Relaxed crystal structures

Sr2ErNbO6 (C2/m), relaxed in r2SCAN:
{"group": "C2/m", "cell": {"a": 10.017, "b": 5.823, "c": 5.854, "beta": 125.17}, "sites": [["Sr", "4i", 0.2485, 0, 0.7365], ["Er", "2a", 0, 0, 0], ["Nb", "2d", 0, 0.5, 0.5], ["O", "4i", 0.2646, 0, 0.179], ["O", "8j", 0.0475, 0.2606, 0.3122]]}

Sr2Cu3NbO6 (P63/mcm), relaxed in r2SCAN:
{"group": "P6_3/mcm", "cell": {"a": 6.207, "c": 11.5}, "sites": [["Sr", "4d", "1/3", "2/3", 0], ["Nb", "2b", 0, 0, 0], ["Cu", "6g", 0.265, 0, 0.25], ["O", "12k", 0.2747, 0, 0.0925]]}

Sr3ScIrO6 (R-3c), relaxed in r2SCAN:
{"group": "R-3c", "cell": {"a": 9.675, "c": 11.137}, "sites": [["Sr", "18e", 0.3691, 0, 0.25], ["Sc", "6a", 0, 0, 0.25], ["Ir", "6b", 0, 0, 0], ["O", "36f", 0.1731, 0.0199, 0.12]]}

Ba3Sr3Sc2Ir2O12 (R32), relaxed in r2SCAN:
{"group": "R32", "cell": {"a": 9.957, "c": 11.255}, "sites": [["Sr", "9d", 0.366, 0, 0], ["Ba", "9e", 0.6312, 0, 0.5], ["Sc", "3a", 0, 0, 0], ["Sc", "3b", 0, 0, 0.5], ["Ir", "6c", 0, 0, 0.2487], ["O", "18f", 0.1705, 0.0191, 0.8721], ["O", "18f", 0.8352, 0.9818, 0.6307]]}

Sr3Ca3Sc2Ir2O12 (R32), relaxed in r2SCAN:
{"group": "R32", "cell": {"a": 9.471, "c": 11.043}, "sites": [["Sr", "9d", 0.3694, 0, 0], ["Ca", "9e", 0.6358, 0, 0.5], ["Sc", "3a", 0, 0, 0], ["Sc", "3b", 0, 0, 0.5], ["Ir", "6c", 0, 0, 0.2515], ["O", "18f", 0.1747, 0.0209, 0.8682], ["O", "18f", 0.8205, 0.9793, 0.6285]]}

Sr4ZrIr2O9 (P321), relaxed in r2SCAN:
{"group": "P321", "cell": {"a": 9.667, "c": 8.305}, "sites": [["Sr", "6g", 0.0356, 0.7016, 0.2512], ["Sr", "3f", 0.3249, 0, 0.5], ["Sr", "3e", 0.3699, 0, 0], ["Zr", "1a", 0, 0, 0], ["Zr", "2d", "1/3", "2/3", 0.7613], ["Ir", "2c", 0, 0, 0.3308], ["Ir", "2d", "1/3", "2/3", 0.0949], ["Ir", "2d", "1/3", "2/3", 0.4332], ["O", "6g", 0.8227, 0.5063, 0.0652], ["O", "6g", 0.1664, 0.0037, 0.1702], ["O", "6g", 0.1631, 0.517, 0.264], ["O", "6g", 0.6926, 0.1855, 0.407], ["O", "3f", 0.8443, 0, 0.5]]}

Ba3Sr3Lu2Ir2O12 (R32), relaxed in r2SCAN:
{"group": "R32", "cell": {"a": 10.034, "c": 11.478}, "sites": [["Sr", "9d", 0.3657, 0, 0], ["Ba", "9e", 0.6318, 0, 0.5], ["Lu", "3a", 0, 0, 0], ["Lu", "3b", 0, 0, 0.5], ["Ir", "6c", 0, 0, 0.2486], ["O", "18f", 0.1743, 0.0194, 0.8674], ["O", "18f", 0.8317, 0.9812, 0.6356]]}

Ba3Sr3In2Ir2O12 (R32), relaxed in r2SCAN:
{"group": "R32", "cell": {"a": 9.879, "c": 11.744}, "sites": [["Sr", "9d", 0.366, 0, 0], ["Ba", "9e", 0.6332, 0, 0.5], ["In", "3a", 0, 0, 0], ["In", "3b", 0, 0, 0.5], ["Ir", "6c", 0, 0, 0.2482], ["O", "18f", 0.1707, 0.0176, 0.8687], ["O", "18f", 0.8353, 0.9829, 0.6361]]}

Ba3Sr3ScInIr2O12 (R32), relaxed in r2SCAN:
{"group": "R32", "cell": {"a": 9.937, "c": 11.453}, "sites": [["Sr", "9d", 0.3669, 0, 0], ["Ba", "9e", 0.6312, 0, 0.5], ["In", "3a", 0, 0, 0], ["Sc", "3b", 0, 0, 0.5], ["Ir", "6c", 0, 0, 0.2538], ["O", "18f", 0.1708, 0.0186, 0.866], ["O", "18f", 0.8345, 0.9818, 0.6286]]}

Ba5Sr7Sc2In2Ir4O24 (P2), no spin, relaxed in r2SCAN:
{"group": "P2", "cell": {"a": 6.866, "b": 9.868, "c": 11.461, "beta": 124.01}, "sites": [["In", "1a", 0, -0.0022, 0], ["Sc", "1b", 0, -0.0038, 0.5], ["Ir", "2e", -0.0047, -0.0013, 0.2535], ["In", "1d", 0.5, 0.5164, 0.5], ["Sc", "1c", 0.5, 0.514, 0], ["Ir", "2e", 0.5002, 0.5131, 0.7559], ["Ba", "1a", 0, 0.3773, 0], ["Ba", "2e", 0.4432, 0.1881, 0.3135], ["Ba", "2e", 0.0551, 0.3235, 0.6857], ["Sr", "1c", 0.5, 0.1358, 0], ["Sr", "2e", 0.5482, 0.8206, 0.1819], ["Sr", "1b", 0, 0.6409, 0.5], ["Sr", "1d", 0.5, 0.871, 0.5], ["Sr", "2e", 0.9518, 0.693, 0.8168], ["O", "2e", 0.0424, 0.1569, 0.8788], ["O", "2e", 0.2329, 0.9075, 0.9405], ["O", "2e", 0.7518, 0.931, 0.7813], ["O", "2e", 0.9706, 0.8386, 0.6185], ["O", "2e", 0.7753, 0.0889, 0.5508], ["O", "2e", 0.2606, 0.0612, 0.7163], ["O", "2e", 0.528, 0.6734, 0.3709], ["O", "2e", 0.725, 0.4232, 0.4398], ["O", "2e", 0.2469, 0.4518, 0.2794], ["O", "2e", 0.4739, 0.352, 0.1154], ["O", "2e", 0.2747, 0.6092, 0.052], ["O", "2e", 0.753, 0.581, 0.2113]]}

Ba5Sr7Sc2In2Ir4O24 (P2), relaxed in r2SCAN:
{"group": "P2", "cell": {"a": 6.868, "b": 9.869, "c": 11.463, "beta": 124.02}, "sites": [["In", "1a", 0, -0.0021, 0], ["Sc", "1b", 0, -0.0039, 0.5], ["Ir", "2e", -0.0049, -0.0013, 0.2535], ["In", "1d", 0.5, 0.5163, 0.5], ["Sc", "1c", 0.5, 0.5141, 0], ["Ir", "2e", 0.5003, 0.5132, 0.7559], ["Ba", "1a", 0, 0.3774, 0], ["Ba", "2e", 0.443, 0.188, 0.3134], ["Ba", "2e", 0.0554, 0.3235, 0.6857], ["Sr", "1c", 0.5, 0.1361, 0], ["Sr", "2e", 0.5481, 0.8207, 0.1818], ["Sr", "1b", 0, 0.6409, 0.5], ["Sr", "1d", 0.5, 0.8709, 0.5], ["Sr", "2e", 0.9521, 0.693, 0.8168], ["O", "2e", 0.0429, 0.1569, 0.8789], ["O", "2e", 0.2331, 0.9077, 0.9406], ["O", "2e", 0.752, 0.931, 0.7813], ["O", "2e", 0.9706, 0.8386, 0.6185], ["O", "2e", 0.7753, 0.0889, 0.5508], ["O", "2e", 0.2607, 0.0613, 0.7164], ["O", "2e", 0.5279, 0.6734, 0.3709], ["O", "2e", 0.7248, 0.4232, 0.4397], ["O", "2e", 0.2469, 0.4518, 0.2794], ["O", "2e", 0.4738, 0.352, 0.1153], ["O", "2e", 0.2746, 0.6092, 0.0519], ["O", "2e", 0.7529, 0.5811, 0.2113]]}
